Relaxed structures from a DFT study of these cases:
- tricarbonyl(trimethylenemethane)ruthenium adsorbed on a full inhibitor layer of butanal (bound by butanal → C4H7O* + ½ H2; 3.8 per nm²) on bare Ru(0001)
- the reaction Ru(tmm)(CO)3 → C7H5O3Ru* + H* (by C-H scission; Ru(tmm)(CO)3 = tricarbonyl(trimethylenemethane)ruthenium) at a full inhibitor layer of butanal (bound by butanal → C4H7O* + ½ H2; 3.8 per nm²) on bare Ru(0001)
- the reaction Ru(tmm)(CO)3 → Ru(tmm)(CO)2* + CO* (Ru(tmm)(CO)3 = tricarbonyl(trimethylenemethane)ruthenium) at a full inhibitor layer of butanal (bound by butanal → C4H7O* + ½ H2; 3.8 per nm²) on bare Ru(0001)
- the reaction [C4H7O]* + Ru(tmm)(CO)3 → [C4H7O]Ru(tmm)(CO)2* + CO (Ru(tmm)(CO)3 = tricarbonyl(trimethylenemethane)ruthenium) at a full inhibitor layer of butanal (bound by butanal → C4H7O* + ½ H2; 3.8 per nm²) on bare Ru(0001)
- tricarbonyl(trimethylenemethane)ruthenium adsorbed on a full inhibitor layer of butanal (bound by butanal → C4H7O* + ½ H2; 3.8 per nm²), less one molecule per cell, on bare Ru(0001)
- the reaction [C4H7O]* + Ru(tmm)(CO)3 → [C4H7O]Ru(tmm)(CO)2* + CO (Ru(tmm)(CO)3 = tricarbonyl(trimethylenemethane)ruthenium) at a full inhibitor layer of butanal (bound by butanal → C4H7O* + ½ H2; 3.8 per nm²), less one molecule per cell, on bare Ru(0001)
- the reaction Ru(tmm)(CO)3 → C7H5O3Ru* + H* (by C-H scission; Ru(tmm)(CO)3 = tricarbonyl(trimethylenemethane)ruthenium) at a full inhibitor layer of butanal (bound by butanal → C4H7O* + ½ H2; 3.8 per nm²), less one molecule per cell, on bare Ru(0001)
- the reaction Ru(tmm)(CO)3 → Ru(tmm)(CO)2* + CO* (Ru(tmm)(CO)3 = tricarbonyl(trimethylenemethane)ruthenium) at a full inhibitor layer of butanal (bound by butanal → C4H7O* + ½ H2; 3.8 per nm²), less one molecule per cell, on bare Ru(0001)

They can include metastable forms and reference structures, such as a clean host or a free molecule. Learned potentials proposed many of the starting structures, and made any amorphous part.

A slab (C27H41O8Ru101), relaxed in r2SCAN+rVV10 with the first 50 atoms held:
177
Lattice="13.485 0 0 -6.7425 11.6784 0 0 0 27.5" pbc="T T F"
Ru 0 1.557 6
Ru 2.697 1.557 6
Ru 5.394 1.557 6
Ru 8.091 1.557 6
Ru 10.788 1.557 6
Ru -1.349 3.893 6
Ru 1.348 3.893 6
Ru 4.045 3.893 6
Ru 6.742 3.893 6
Ru 9.439 3.893 6
Ru -2.697 6.229 6
Ru 0 6.229 6
Ru 2.697 6.229 6
Ru 5.394 6.229 6
Ru 8.091 6.229 6
Ru -4.046 8.564 6
Ru -1.349 8.564 6
Ru 1.348 8.564 6
Ru 4.045 8.564 6
Ru 6.742 8.564 6
Ru -5.394 10.9 6
Ru -2.697 10.9 6
Ru 0 10.9 6
Ru 2.697 10.9 6
Ru 5.394 10.9 6
Ru 1.348 0.779 8.126
Ru 4.045 0.779 8.126
Ru 6.742 0.779 8.126
Ru 9.439 0.779 8.126
Ru 12.136 0.779 8.126
Ru 0 3.114 8.126
Ru 2.697 3.114 8.126
Ru 5.394 3.114 8.126
Ru 8.091 3.114 8.126
Ru 10.788 3.114 8.126
Ru -1.349 5.45 8.126
Ru 1.348 5.45 8.126
Ru 4.045 5.45 8.126
Ru 6.742 5.45 8.126
Ru 9.439 5.45 8.126
Ru -2.697 7.786 8.126
Ru 0 7.786 8.126
Ru 2.697 7.786 8.126
Ru 5.394 7.786 8.126
Ru 8.091 7.786 8.126
Ru -4.046 10.121 8.126
Ru -1.349 10.121 8.126
Ru 1.348 10.121 8.126
Ru 4.045 10.121 8.126
Ru 6.742 10.121 8.126
Ru -0.005 1.542 10.237
Ru 2.685 1.565 10.239
Ru 5.4 1.556 10.243
Ru 10.784 1.553 10.242
Ru 1.351 3.887 10.243
Ru 0 6.222 10.239
Ru -1.351 8.566 10.228
Ru 4.042 8.56 10.249
Ru 6.741 8.563 10.235
Ru -2.686 10.883 10.235
Ru -0.015 10.898 10.246
Ru 2.705 10.906 10.245
Ru 8.094 1.566 10.255
Ru -1.347 3.888 10.25
Ru 4.042 3.883 10.251
Ru 6.739 3.887 10.286
Ru 9.428 3.884 10.275
Ru -2.706 6.232 10.264
Ru 2.692 6.229 10.256
Ru 5.393 6.238 10.258
Ru 8.085 6.226 10.262
Ru -4.046 8.555 10.265
Ru 1.36 8.553 10.258
Ru -5.401 10.9 10.253
Ru 5.38 10.898 10.251
Ru 3.987 0.742 12.342
Ru 12.119 0.749 12.283
Ru 1.355 0.783 12.295
Ru 6.751 0.763 12.291
Ru 2.757 3.136 12.297
Ru 5.322 3.123 12.326
Ru 10.813 3.112 12.291
Ru -1.291 5.447 12.278
Ru 6.741 5.442 12.295
Ru 1.3 5.468 12.326
Ru 4.036 5.474 12.283
Ru 9.43 5.456 12.294
Ru 0.022 7.782 12.285
Ru 2.681 7.787 12.292
Ru 8.087 7.768 12.31
Ru -4.048 10.116 12.271
Ru -1.333 10.093 12.327
Ru 1.384 10.094 12.281
Ru 4.028 10.118 12.288
Ru 6.731 10.13 12.313
Ru 9.385 0.792 12.42
Ru -0.059 3.062 12.375
Ru 8.105 3.131 12.355
Ru -2.71 7.763 12.373
Ru 5.381 7.766 12.383
O 3.905 2.874 14.111
O -0.05 5.264 14.092
C 8.166 0.479 14.228
H 7.052 0.742 14.199
H 1.871 1.248 14.226
H 7.702 8.012 14.249
C 6.666 8.519 14.207
C 2.847 0.681 14.25
C -1.524 8.362 14.276
O -1.332 9.675 14.327
O 6.655 9.824 14.346
C 3.973 1.553 14.373
O 8.359 2.882 14.36
C -1.043 3.044 14.359
H -2.034 3.554 14.379
C 0.073 3.936 14.361
H 4.175 5.203 14.382
H -0.608 7.724 14.395
H 1.39 9.972 14.431
C 8.909 1.681 14.481
H -4.423 10.279 14.502
H 6.641 5.774 14.614
C 5.582 7.669 14.576
C -2.794 7.762 14.552
H 9.805 5.783 14.656
H 11.92 0.992 14.817
H 0.966 3.665 14.93
H -3.534 8.495 14.864
H 3.792 10.745 14.851
H 4.807 1.243 15.006
H 4.75 8.205 15.035
C 1.628 10.884 15.034
H 9.803 1.625 15.104
C -3.939 11.099 15.074
C -0.967 1.817 15.239
H -2.025 5.881 15.237
C 5.867 6.324 15.192
C -2.973 6.422 15.226
H 0.061 1.454 15.251
H -2.919 10.77 15.273
C 4.628 5.481 15.356
H 1.188 6.452 15.491
C 3.016 10.718 15.629
H 0.862 10.846 15.82
H 4.829 4.533 15.853
H 3.851 6.022 15.897
H 2.069 8.004 15.918
H 6.321 6.475 16.183
C 1.402 7.211 16.234
H 3.108 9.764 16.151
H -5.793 11.422 16.159
H 3.241 11.508 16.35
C -4.735 11.262 16.367
C -3.539 6.588 16.635
H 8.949 7.035 16.595
C 12.068 2.115 16.669
H 11.049 2.511 16.696
H 2.388 0.429 16.945
H -0.541 5.565 16.991
H -4.655 10.361 16.98
H -0.76 2.861 17.124
H 9.864 5.626 17.146
H -2.903 7.245 17.231
C 0.427 7.488 17.243
H 12.102 1.215 17.287
O 2.405 3.538 17.314
C 2.238 4.604 17.698
C -0.293 6.34 17.707
H 1.499 9.215 18.001
Ru 1.866 6.391 18.27
C 0.847 8.392 18.269
C 3.667 7.034 18.354
O 4.733 7.453 18.356
H -0.966 6.448 18.549
H 0.199 8.555 19.121
C 1.652 6.006 20.135
O 1.49 5.796 21.247

A slab (C20H35O5Ru100), relaxed in r2SCAN+rVV10 with the first 50 atoms held:
160
Lattice="13.485 0 0 -6.7425 11.6784 0 0 0 25" pbc="T T F"
Ru 0 1.557 6
Ru 2.697 1.557 6
Ru 5.394 1.557 6
Ru 8.091 1.557 6
Ru 10.788 1.557 6
Ru -1.349 3.893 6
Ru 1.348 3.893 6
Ru 4.045 3.893 6
Ru 6.742 3.893 6
Ru 9.439 3.893 6
Ru -2.697 6.229 6
Ru 0 6.229 6
Ru 2.697 6.229 6
Ru 5.394 6.229 6
Ru 8.091 6.229 6
Ru -4.046 8.564 6
Ru -1.349 8.564 6
Ru 1.348 8.564 6
Ru 4.045 8.564 6
Ru 6.742 8.564 6
Ru -5.394 10.9 6
Ru -2.697 10.9 6
Ru 0 10.9 6
Ru 2.697 10.9 6
Ru 5.394 10.9 6
Ru 1.348 0.779 8.126
Ru 4.045 0.779 8.126
Ru 6.742 0.779 8.126
Ru 9.439 0.779 8.126
Ru 12.136 0.779 8.126
Ru 0 3.114 8.126
Ru 2.697 3.114 8.126
Ru 5.394 3.114 8.126
Ru 8.091 3.114 8.126
Ru 10.788 3.114 8.126
Ru -1.349 5.45 8.126
Ru 1.348 5.45 8.126
Ru 4.045 5.45 8.126
Ru 6.742 5.45 8.126
Ru 9.439 5.45 8.126
Ru -2.697 7.786 8.126
Ru 0 7.786 8.126
Ru 2.697 7.786 8.126
Ru 5.394 7.786 8.126
Ru 8.091 7.786 8.126
Ru -4.046 10.121 8.126
Ru -1.349 10.121 8.126
Ru 1.348 10.121 8.126
Ru 4.045 10.121 8.126
Ru 6.742 10.121 8.126
Ru -0.005 1.543 10.239
Ru 2.685 1.564 10.239
Ru 5.398 1.557 10.241
Ru 10.785 1.553 10.241
Ru 1.351 3.888 10.243
Ru 0 6.222 10.24
Ru -1.353 8.565 10.231
Ru 4.043 8.559 10.249
Ru 6.742 8.562 10.236
Ru -2.688 10.884 10.234
Ru -0.016 10.899 10.243
Ru 2.705 10.905 10.245
Ru 8.093 1.567 10.252
Ru -1.346 3.889 10.252
Ru 4.042 3.884 10.252
Ru 6.739 3.887 10.287
Ru 9.428 3.883 10.273
Ru -2.707 6.232 10.268
Ru 2.692 6.231 10.251
Ru 5.392 6.237 10.258
Ru 8.084 6.226 10.262
Ru -4.047 8.553 10.271
Ru 1.359 8.554 10.257
Ru -5.401 10.899 10.254
Ru 5.381 10.897 10.251
Ru 3.987 0.745 12.342
Ru 12.12 0.749 12.283
Ru 1.354 0.783 12.296
Ru 6.75 0.767 12.287
Ru 2.757 3.137 12.296
Ru 5.322 3.128 12.329
Ru 10.811 3.115 12.291
Ru -1.293 5.447 12.282
Ru 6.737 5.44 12.298
Ru 1.299 5.467 12.326
Ru 4.032 5.474 12.281
Ru 9.424 5.454 12.293
Ru 0.021 7.782 12.288
Ru 2.681 7.788 12.29
Ru 8.085 7.758 12.317
Ru -4.049 10.114 12.275
Ru -1.335 10.098 12.322
Ru 1.381 10.097 12.278
Ru 4.028 10.118 12.287
Ru 6.731 10.127 12.316
Ru 9.388 0.788 12.411
Ru -0.057 3.063 12.373
Ru 8.112 3.132 12.358
Ru -2.71 7.756 12.386
Ru 5.379 7.765 12.384
O 3.901 2.884 14.118
O 0.003 5.27 14.09
C 8.156 0.474 14.215
C 2.848 0.684 14.246
H 7.048 0.768 14.19
H 1.867 1.245 14.223
C 6.646 8.498 14.219
H 7.668 7.972 14.275
C -1.489 8.394 14.268
O -1.325 9.709 14.324
O 6.658 9.807 14.346
C 3.972 1.56 14.37
O 8.406 2.869 14.364
C -1.018 3.065 14.368
H -2.004 3.581 14.389
C 0.107 3.945 14.364
H -0.553 7.772 14.38
H 1.322 9.963 14.376
C 8.924 1.654 14.488
H 3.892 5.417 14.477
H -4.398 10.269 14.479
H 6.44 5.716 14.637
C 5.528 7.688 14.579
C -2.734 7.757 14.575
H 11.94 1.008 14.8
H 3.741 10.653 14.847
H 1.002 3.663 14.924
H 9.818 5.845 14.91
H -3.492 8.466 14.899
H 4.805 1.249 15.004
H 4.71 8.265 15.008
C 1.581 10.861 14.996
H 9.807 1.572 15.123
H -1.917 5.85 15.098
C -3.934 11.095 15.062
C -0.957 1.831 15.239
C 5.732 6.339 15.223
H 0.072 1.468 15.267
C -2.817 6.434 15.295
H -2.912 10.778 15.272
C 4.43 5.594 15.43
C 2.949 10.625 15.609
H 0.802 10.823 15.768
H 4.58 4.613 15.877
H 3.741 6.177 16.047
H 2.98 9.645 16.088
H -5.806 11.384 16.122
H 6.221 6.474 16.199
C -4.75 11.235 16.344
H 3.189 11.377 16.363
C 12.047 2.115 16.662
H 11.023 2.497 16.67
C -2.994 6.628 16.801
H 2.356 0.4 16.937
H -4.666 10.33 16.949
H -3.916 7.175 17.02
H -0.804 2.87 17.133
H -2.161 7.199 17.217
H 12.08 1.211 17.275
H -3.042 5.667 17.317

A slab (C20H35O5Ru100), relaxed in r2SCAN+rVV10 with the first 50 atoms held:
160
Lattice="13.485 0 0 -6.7425 11.6784 0 0 0 25" pbc="T T F"
Ru 0 1.557 6
Ru 2.697 1.557 6
Ru 5.394 1.557 6
Ru 8.091 1.557 6
Ru 10.788 1.557 6
Ru -1.349 3.893 6
Ru 1.348 3.893 6
Ru 4.045 3.893 6
Ru 6.742 3.893 6
Ru 9.439 3.893 6
Ru -2.697 6.229 6
Ru 0 6.229 6
Ru 2.697 6.229 6
Ru 5.394 6.229 6
Ru 8.091 6.229 6
Ru -4.046 8.564 6
Ru -1.349 8.564 6
Ru 1.348 8.564 6
Ru 4.045 8.564 6
Ru 6.742 8.564 6
Ru -5.394 10.9 6
Ru -2.697 10.9 6
Ru 0 10.9 6
Ru 2.697 10.9 6
Ru 5.394 10.9 6
Ru 1.348 0.779 8.126
Ru 4.045 0.779 8.126
Ru 6.742 0.779 8.126
Ru 9.439 0.779 8.126
Ru 12.136 0.779 8.126
Ru 0 3.114 8.126
Ru 2.697 3.114 8.126
Ru 5.394 3.114 8.126
Ru 8.091 3.114 8.126
Ru 10.788 3.114 8.126
Ru -1.349 5.45 8.126
Ru 1.348 5.45 8.126
Ru 4.045 5.45 8.126
Ru 6.742 5.45 8.126
Ru 9.439 5.45 8.126
Ru -2.697 7.786 8.126
Ru 0 7.786 8.126
Ru 2.697 7.786 8.126
Ru 5.394 7.786 8.126
Ru 8.091 7.786 8.126
Ru -4.046 10.121 8.126
Ru -1.349 10.121 8.126
Ru 1.348 10.121 8.126
Ru 4.045 10.121 8.126
Ru 6.742 10.121 8.126
Ru 5.385 1.556 10.24
Ru 8.095 1.554 10.248
Ru 10.771 1.559 10.229
Ru 1.347 3.896 10.233
Ru 4.057 3.887 10.249
Ru -0.004 6.222 10.247
Ru 2.691 6.232 10.245
Ru 5.412 6.232 10.228
Ru -1.359 8.553 10.244
Ru 1.349 8.562 10.24
Ru 4.053 8.57 10.247
Ru 6.748 8.563 10.237
Ru 0 10.9 10.242
Ru -0.01 1.562 10.261
Ru 2.697 1.552 10.265
Ru -1.362 3.896 10.26
Ru 6.739 3.898 10.256
Ru 9.437 3.889 10.256
Ru -2.698 6.23 10.251
Ru 8.085 6.236 10.253
Ru -4.048 8.564 10.263
Ru -5.394 10.894 10.27
Ru -2.703 10.906 10.278
Ru 2.704 10.9 10.288
Ru 5.389 10.899 10.263
Ru 1.332 0.741 12.296
Ru 6.731 0.782 12.287
Ru 12.109 0.846 12.306
Ru 0.036 3.107 12.337
Ru 2.704 3.125 12.288
Ru 5.413 3.122 12.315
Ru 8.092 3.143 12.283
Ru 4.084 5.447 12.264
Ru -1.39 5.477 12.288
Ru 1.347 5.464 12.298
Ru 6.797 5.461 12.29
Ru 9.444 5.453 12.305
Ru -2.741 7.757 12.298
Ru -0.016 7.808 12.293
Ru 2.722 7.768 12.29
Ru 8.098 7.776 12.309
Ru -4.058 10.095 12.311
Ru -1.348 10.065 12.292
Ru 1.308 10.094 12.293
Ru 4.081 10.107 12.333
Ru 6.777 10.112 12.29
Ru 4.019 0.766 12.389
Ru 9.373 0.75 12.409
Ru 10.79 3.109 12.35
Ru 5.373 7.794 12.392
O 0.066 9.234 13.918
O 11.273 2.006 14.091
C 5.292 1.529 14.236
H 2.418 3.408 14.223
C 1.365 3.887 14.204
C 4.156 7.409 14.185
H 3.041 7.676 14.214
H 6.266 0.947 14.269
O 5.394 2.834 14.345
O 1.33 5.187 14.333
O 4.395 9.795 14.349
C 10.409 1.016 14.384
H 4.119 5.206 14.356
H 1.403 1.155 14.515
C 0.295 3.013 14.532
C 4.929 8.587 14.468
C 4.119 0.797 14.59
C 9.023 1.143 14.6
H 8.618 2.155 14.706
H 10.889 0.116 14.77
C 4.42 6.12 14.933
H -1.724 10.548 14.858
H -0.28 1.013 15.01
H 3.35 1.452 14.994
H -0.576 3.508 14.957
C 0.599 1.652 15.1
H 5.5 6.008 15.074
H 5.809 8.498 15.111
C 0.175 8.694 15.166
H -3.446 10.584 15.163
H 0.657 11.505 15.218
H -1.792 8.01 15.281
C -2.518 11.154 15.306
H 2.261 10.84 15.357
C 8.424 0.08 15.495
H 1.167 8.795 15.607
C -0.832 8.088 15.795
H 2.605 6.156 16.116
C 3.681 6.06 16.268
H -0.164 5.465 16.367
C 1.039 1.72 16.563
H -1.902 5.698 16.56
H 1.94 2.328 16.681
H 3.875 5.112 16.773
C -2.234 11.337 16.797
H 5.459 0.177 16.947
H 4.022 6.872 16.915
C 8.462 0.512 16.96
H 1.242 0.722 16.958
C -0.927 5.909 17.008
H 7.877 1.423 17.114
C -0.701 7.42 17.122
H 0.252 2.174 17.17
H 3.727 0.25 17.278
H 9.487 0.717 17.279
H -2.173 10.37 17.301
H 0.291 7.621 17.539
H 1.308 11.411 17.605
H -1.43 7.841 17.826
H -0.892 5.429 17.989

A slab (C27H41O8Ru101), relaxed in r2SCAN+rVV10 with the first 50 atoms held:
177
Lattice="13.485 0 0 -6.7425 11.6784 0 0 0 27.5" pbc="T T F"
Ru 0 1.557 6
Ru 2.697 1.557 6
Ru 5.394 1.557 6
Ru 8.091 1.557 6
Ru 10.788 1.557 6
Ru -1.349 3.893 6
Ru 1.348 3.893 6
Ru 4.045 3.893 6
Ru 6.742 3.893 6
Ru 9.439 3.893 6
Ru -2.697 6.229 6
Ru 0 6.229 6
Ru 2.697 6.229 6
Ru 5.394 6.229 6
Ru 8.091 6.229 6
Ru -4.046 8.564 6
Ru -1.349 8.564 6
Ru 1.348 8.564 6
Ru 4.045 8.564 6
Ru 6.742 8.564 6
Ru -5.394 10.9 6
Ru -2.697 10.9 6
Ru 0 10.9 6
Ru 2.697 10.9 6
Ru 5.394 10.9 6
Ru 1.348 0.779 8.126
Ru 4.045 0.779 8.126
Ru 6.742 0.779 8.126
Ru 9.439 0.779 8.126
Ru 12.136 0.779 8.126
Ru 0 3.114 8.126
Ru 2.697 3.114 8.126
Ru 5.394 3.114 8.126
Ru 8.091 3.114 8.126
Ru 10.788 3.114 8.126
Ru -1.349 5.45 8.126
Ru 1.348 5.45 8.126
Ru 4.045 5.45 8.126
Ru 6.742 5.45 8.126
Ru 9.439 5.45 8.126
Ru -2.697 7.786 8.126
Ru 0 7.786 8.126
Ru 2.697 7.786 8.126
Ru 5.394 7.786 8.126
Ru 8.091 7.786 8.126
Ru -4.046 10.121 8.126
Ru -1.349 10.121 8.126
Ru 1.348 10.121 8.126
Ru 4.045 10.121 8.126
Ru 6.742 10.121 8.126
Ru 10.766 1.548 10.226
Ru -0.005 1.553 10.247
Ru 5.391 1.55 10.232
Ru 1.346 3.894 10.222
Ru 4.06 3.88 10.246
Ru 6.735 3.893 10.25
Ru -2.712 6.243 10.238
Ru 2.699 6.223 10.233
Ru 8.075 6.218 10.238
Ru -4.045 8.552 10.229
Ru 1.344 8.559 10.239
Ru 6.727 8.557 10.235
Ru -5.398 10.904 10.246
Ru 0 10.9 10.24
Ru 2.696 1.557 10.257
Ru 8.091 1.558 10.274
Ru -1.364 3.885 10.257
Ru 9.443 3.922 10.267
Ru 0.001 6.237 10.252
Ru 5.412 6.246 10.261
Ru -1.356 8.542 10.255
Ru 4.07 8.551 10.251
Ru -2.709 10.907 10.25
Ru 2.712 10.904 10.267
Ru 5.378 10.888 10.272
Ru 1.34 0.753 12.276
Ru 6.732 0.764 12.276
Ru 12.102 0.833 12.295
Ru 10.79 3.025 12.297
Ru 0.036 3.079 12.328
Ru 2.703 3.119 12.27
Ru 5.397 3.097 12.32
Ru 8.103 3.153 12.291
Ru -1.299 5.402 12.295
Ru 1.344 5.439 12.281
Ru 4.075 5.429 12.277
Ru 6.703 5.439 12.307
Ru 2.713 7.729 12.261
Ru 8.129 7.815 12.323
Ru -4.02 10.101 12.274
Ru -1.361 10.123 12.269
Ru 1.352 10.097 12.272
Ru 4.018 10.076 12.322
Ru 6.752 10.164 12.297
Ru 9.363 0.704 12.427
Ru 3.999 0.766 12.374
Ru -2.709 7.784 12.359
Ru 0.025 7.79 12.396
Ru 9.353 5.44 12.576
Ru 5.381 7.766 12.677
C -2.622 6.206 13.644
C 7.077 8.615 13.866
O 11.28 1.907 14.08
H 2.696 7.458 14.102
H 2.376 3.331 14.229
H 8.292 3.385 14.183
C 1.337 3.812 14.19
C 3.831 7.306 14.23
C 0.042 9.402 14.165
O -0.952 10.26 14.249
C 5.091 1.394 14.311
O 5.265 2.718 14.32
C 9.045 4.221 14.334
O 1.316 5.115 14.286
O 3.908 9.707 14.344
H 1.087 9.83 14.266
C 10.479 0.874 14.414
H 3.861 5.119 14.372
O 7.015 9.765 14.384
H 5.999 0.779 14.46
H 1.266 1.07 14.532
C 0.245 2.974 14.53
O -1.881 5.761 14.527
C 3.803 0.847 14.58
H 9.997 3.771 14.619
C -0.138 8.058 14.598
C 4.435 8.539 14.628
C 9.11 0.932 14.71
Ru 7.587 6.741 14.67
H 3.138 1.664 14.845
H 8.654 1.904 14.789
H -1.195 7.88 14.784
H -3.004 10.356 14.782
H 4.278 11.669 14.753
H -0.612 3.511 14.933
C 4.128 6.022 14.978
H -0.396 1.007 15.067
C 0.503 1.616 15.124
H 5.208 5.972 15.075
H 6.482 4.091 15.205
C -3.301 11.256 15.325
H -4.39 11.218 15.401
C 8.45 4.949 15.478
H 5.137 8.541 15.455
H 1.738 7.811 15.634
H 0.744 11.488 15.572
C 7.067 4.833 15.735
C 0.685 7.548 15.746
H 2.317 10.685 15.662
C 1.812 11.65 15.733
H 0.612 6.465 15.792
H -3.352 6.273 15.904
C 9.103 6.043 16.117
C 7.022 7.582 16.202
H 2.432 5.684 16.324
C 3.505 5.843 16.36
C 0.966 1.706 16.579
H 1.904 2.26 16.669
H 6.697 5.11 16.716
C -2.687 11.21 16.725
H -1.598 11.165 16.661
H 3.966 4.979 16.844
H 1.106 0.714 17.011
H 3.709 6.723 16.978
C 0.169 8.165 17.05
H 0.246 9.255 17.031
C 8.756 0.557 17.133
H 8.788 6.274 17.129
H 8.265 1.529 17.227
H 0.213 2.232 17.172
H -0.88 7.909 17.213
O 6.725 8.09 17.195
H 3.784 0.417 17.305
H 9.818 0.697 17.347
H -3.032 10.328 17.269
H 0.745 7.796 17.902
H 1.596 11.572 17.894

A slab (C27H41O8Ru101), relaxed in r2SCAN+rVV10 with the first 50 atoms held:
177
Lattice="13.485 0 0 -6.7425 11.6784 0 0 0 27.5" pbc="T T F"
Ru 0 1.557 6
Ru 2.697 1.557 6
Ru 5.394 1.557 6
Ru 8.091 1.557 6
Ru 10.788 1.557 6
Ru -1.349 3.893 6
Ru 1.348 3.893 6
Ru 4.045 3.893 6
Ru 6.742 3.893 6
Ru 9.439 3.893 6
Ru -2.697 6.229 6
Ru 0 6.229 6
Ru 2.697 6.229 6
Ru 5.394 6.229 6
Ru 8.091 6.229 6
Ru -4.046 8.564 6
Ru -1.349 8.564 6
Ru 1.348 8.564 6
Ru 4.045 8.564 6
Ru 6.742 8.564 6
Ru -5.394 10.9 6
Ru -2.697 10.9 6
Ru 0 10.9 6
Ru 2.697 10.9 6
Ru 5.394 10.9 6
Ru 1.348 0.779 8.126
Ru 4.045 0.779 8.126
Ru 6.742 0.779 8.126
Ru 9.439 0.779 8.126
Ru 12.136 0.779 8.126
Ru 0 3.114 8.126
Ru 2.697 3.114 8.126
Ru 5.394 3.114 8.126
Ru 8.091 3.114 8.126
Ru 10.788 3.114 8.126
Ru -1.349 5.45 8.126
Ru 1.348 5.45 8.126
Ru 4.045 5.45 8.126
Ru 6.742 5.45 8.126
Ru 9.439 5.45 8.126
Ru -2.697 7.786 8.126
Ru 0 7.786 8.126
Ru 2.697 7.786 8.126
Ru 5.394 7.786 8.126
Ru 8.091 7.786 8.126
Ru -4.046 10.121 8.126
Ru -1.349 10.121 8.126
Ru 1.348 10.121 8.126
Ru 4.045 10.121 8.126
Ru 6.742 10.121 8.126
Ru 5.392 1.557 10.232
Ru 10.787 1.559 10.231
Ru 1.345 3.896 10.231
Ru 9.441 3.91 10.243
Ru 2.684 6.222 10.24
Ru 8.095 6.217 10.225
Ru -4.045 8.563 10.229
Ru -1.347 8.557 10.232
Ru 1.354 8.566 10.23
Ru 8.082 1.544 10.264
Ru -0.002 1.557 10.259
Ru 2.699 1.558 10.269
Ru -1.348 3.897 10.258
Ru 4.049 3.883 10.252
Ru 6.736 3.9 10.252
Ru -2.718 6.219 10.255
Ru -0.008 6.232 10.253
Ru 5.42 6.239 10.256
Ru 4.056 8.557 10.252
Ru 6.734 8.555 10.256
Ru -5.391 10.898 10.264
Ru -2.698 10.901 10.281
Ru 0.002 10.915 10.255
Ru 2.701 10.901 10.257
Ru 5.401 10.892 10.271
Ru 1.345 0.755 12.287
Ru 6.744 0.783 12.315
Ru 9.459 0.768 12.296
Ru 12.092 0.784 12.294
Ru 2.685 3.122 12.291
Ru 5.402 3.126 12.304
Ru 8.103 3.134 12.291
Ru 10.792 3.12 12.27
Ru 1.31 5.443 12.312
Ru 4.062 5.434 12.27
Ru -1.353 5.464 12.284
Ru 6.725 5.462 12.309
Ru 2.706 7.745 12.273
Ru 0.03 7.821 12.297
Ru -4.03 10.134 12.278
Ru -1.311 10.101 12.281
Ru 1.312 10.121 12.283
Ru 4.043 10.103 12.306
Ru 6.762 10.132 12.314
Ru 4.036 0.765 12.389
Ru -0.003 3.078 12.356
Ru -2.669 7.785 12.423
Ru 5.323 7.77 12.438
Ru 8.153 7.805 12.373
Ru 9.41 5.41 12.462
O 0.21 9.301 13.909
O 10.706 1.142 13.975
H 8.569 3.007 14.108
C 9.253 3.947 14.127
C 7.691 8.602 14.075
C 5.258 1.491 14.229
C 1.215 3.757 14.205
C 3.899 7.488 14.21
H 2.766 7.717 14.172
H 6.252 0.927 14.305
O 5.317 2.805 14.319
H 2.276 3.312 14.252
O 1.145 5.063 14.338
H 3.869 5.29 14.319
C -2.495 7.985 14.259
O 4.156 9.871 14.346
H 1.36 1.044 14.414
H 10.245 3.523 14.389
C 0.163 2.845 14.531
O 7.374 9.698 14.521
C 4.09 0.766 14.598
Ru 7.913 6.59 14.65
C 4.58 8.675 14.613
H -0.32 0.771 14.85
H -1.781 10.513 14.827
C 4.168 6.185 14.933
H 3.322 1.428 14.993
C 0.512 1.46 15.013
H -0.696 3.307 15.019
H 8.395 0.838 15.136
H 6.7 4.005 15.103
H 5.245 6.08 15.068
C 0.483 9.307 15.239
H -3.495 10.566 15.171
C 10.466 0.964 15.285
C 8.743 4.695 15.295
H 5.387 8.6 15.341
C -2.558 11.121 15.298
O -2.381 8.149 15.4
H -2.955 5.871 15.532
H 0.454 7.239 15.468
C 7.37 4.673 15.63
H 0.59 10.306 15.659
C 9.246 0.843 15.818
H 11.36 0.953 15.909
C 9.517 5.73 15.885
C 0.582 8.199 15.97
H 2.366 6.091 16.144
C 7.234 7.317 16.205
C 3.446 6.039 16.268
C 0.939 1.416 16.48
H 1.805 2.057 16.66
H 7.092 4.896 16.655
H 3.697 5.08 16.726
H 1.187 0.396 16.78
C -2.24 11.269 16.786
H 5.463 0.094 16.928
H 9.349 5.992 16.923
H 3.769 6.836 16.943
H 0.126 1.773 17.118
O 6.843 7.768 17.194
H 3.739 0.18 17.299
C 8.977 0.709 17.279
H 7.185 1.941 17.252
H -2.186 10.287 17.261
C 0.746 8.2 17.454
H 1.722 11.435 17.473
H 8.642 2.805 17.732
H 1.723 7.787 17.729
H 9.923 0.661 17.826
C 8.116 1.852 17.82
H -0.325 6.342 17.777
H 0.728 9.229 17.824
H -1.335 7.778 17.917
C -0.346 7.374 18.137
H 7.857 1.693 18.869
H -0.208 7.356 19.22
